Relaxed crystal structures

Mn2ZrAl (Fm-3m), relaxed in r2SCAN:
{"group": "Fm-3m", "cell": {"a": 6.365}, "sites": [["Zr", "4b", 0.5, 0.5, 0.5], ["Mn", "8c", 0.25, 0.25, 0.25], ["Al", "4a", 0, 0, 0]]}

ZrMnCo4Ga2 (R-3m), relaxed in r2SCAN:
{"group": "R-3m", "cell": {"a": 4.126, "c": 20.473}, "sites": [["Zr", "3a", 0, 0, 0], ["Mn", "3b", 0, 0, 0.5], ["Co", "6c", 0, 0, 0.1268], ["Co", "6c", 0, 0, 0.3795], ["Ga", "6c", 0, 0, 0.2459]]}

ZrMnCo4Zn2 (R-3m), relaxed in r2SCAN:
{"group": "R-3m", "cell": {"a": 4.18, "c": 20.421}, "sites": [["Zr", "3a", 0, 0, 0], ["Mn", "3b", 0, 0, 0.5], ["Co", "6c", 0, 0, 0.1288], ["Co", "6c", 0, 0, 0.3795], ["Zn", "6c", 0, 0, 0.2493]]}

ZrMnCo4ZnSn (P4/mmm), relaxed in r2SCAN:
{"group": "P4/mmm", "cell": {"a": 4.19, "c": 6.291}, "sites": [["Zr", "1a", 0, 0, 0], ["Zn", "1c", 0.5, 0.5, 0], ["Mn", "1d", 0.5, 0.5, 0.5], ["Sn", "1b", 0, 0, 0.5], ["Co", "4i", 0, 0.5, 0.2542]]}

ZrMn2Fe3 (R3m), relaxed in r2SCAN:
{"group": "R3m", "cell": {"a": 4.915, "c": 12.078}, "sites": [["Zr", "3a", 0, 0, 0], ["Mn", "3a", 0, 0, 0.253], ["Mn", "3a", 0, 0, 0.6213], ["Fe", "9b", 0.5003, 0.4997, 0.1224]]}

YZr3Mn4Fe16 (P-43m), relaxed in r2SCAN:
{"group": "P-43m", "cell": {"a": 6.969}, "sites": [["Y", "1a", 0, 0, 0], ["Zr", "3c", 0, 0.5, 0.5], ["Mn", "4e", 0.2546, 0.2546, 0.2546], ["Fe", "4e", 0.6237, 0.6237, 0.6237], ["Fe", "12i", 0.1275, 0.1275, 0.6201]]}

HfZr3Mn4Fe16 (P-43m), relaxed in r2SCAN:
{"group": "P-43m", "cell": {"a": 6.903}, "sites": [["Hf", "1a", 0, 0, 0], ["Zr", "3c", 0, 0.5, 0.5], ["Mn", "4e", 0.2489, 0.2489, 0.2489], ["Fe", "4e", 0.6247, 0.6247, 0.6247], ["Fe", "12i", 0.1239, 0.1239, 0.6257]]}
